Relaxed structures from a DFT study of a free-standing (0001) film of 10 cation layers cut from layered hexagonal (P63/mmc) GaN; indexed on a 3.3 × 3.3 × 4.7 Å cell, bare

They can include metastable forms, forms that only their symmetry keeps from distorting, and reference structures, such as a clean host or a free molecule. Many lattices were held, and may come from another functional. Learned potentials proposed many of the starting structures, and made any amorphous part.

A bulk crystal (GaN), relaxed in r2SCAN+rVV10 with the lattice free:
{"group": "P6_3/mmc", "cell": {"a": 3.314, "c": 4.694}, "sites": [["Ga", "2c", "1/3", "2/3", 0.25], ["N", "2d", "1/3", "2/3", 0.75]]}

A film (10 Ga and 10 N atoms), relaxed in r2SCAN+rVV10:
20
Lattice="3.3141 0 0 1.657 2.8701 0 0 0 35.1" pbc="T T F"
N 3.314 1.891 7.019
Ga 1.657 0.934 7.069
N 1.656 0.935 9.34
Ga 3.313 1.892 9.323
Ga 1.654 0.937 11.687
N 3.312 1.894 11.685
N 1.652 0.941 14.028
Ga 3.309 1.898 14.026
Ga 1.649 0.949 16.375
N 3.306 1.906 16.375
N 1.648 0.959 18.725
Ga 3.305 1.916 18.725
Ga 1.65 0.968 21.073
N 3.307 1.925 21.072
N 1.653 0.974 23.415
Ga 3.31 1.931 23.413
Ga 1.655 0.978 25.777
N 3.312 1.934 25.76
Ga 3.313 1.935 28.03
N 1.656 0.979 28.081
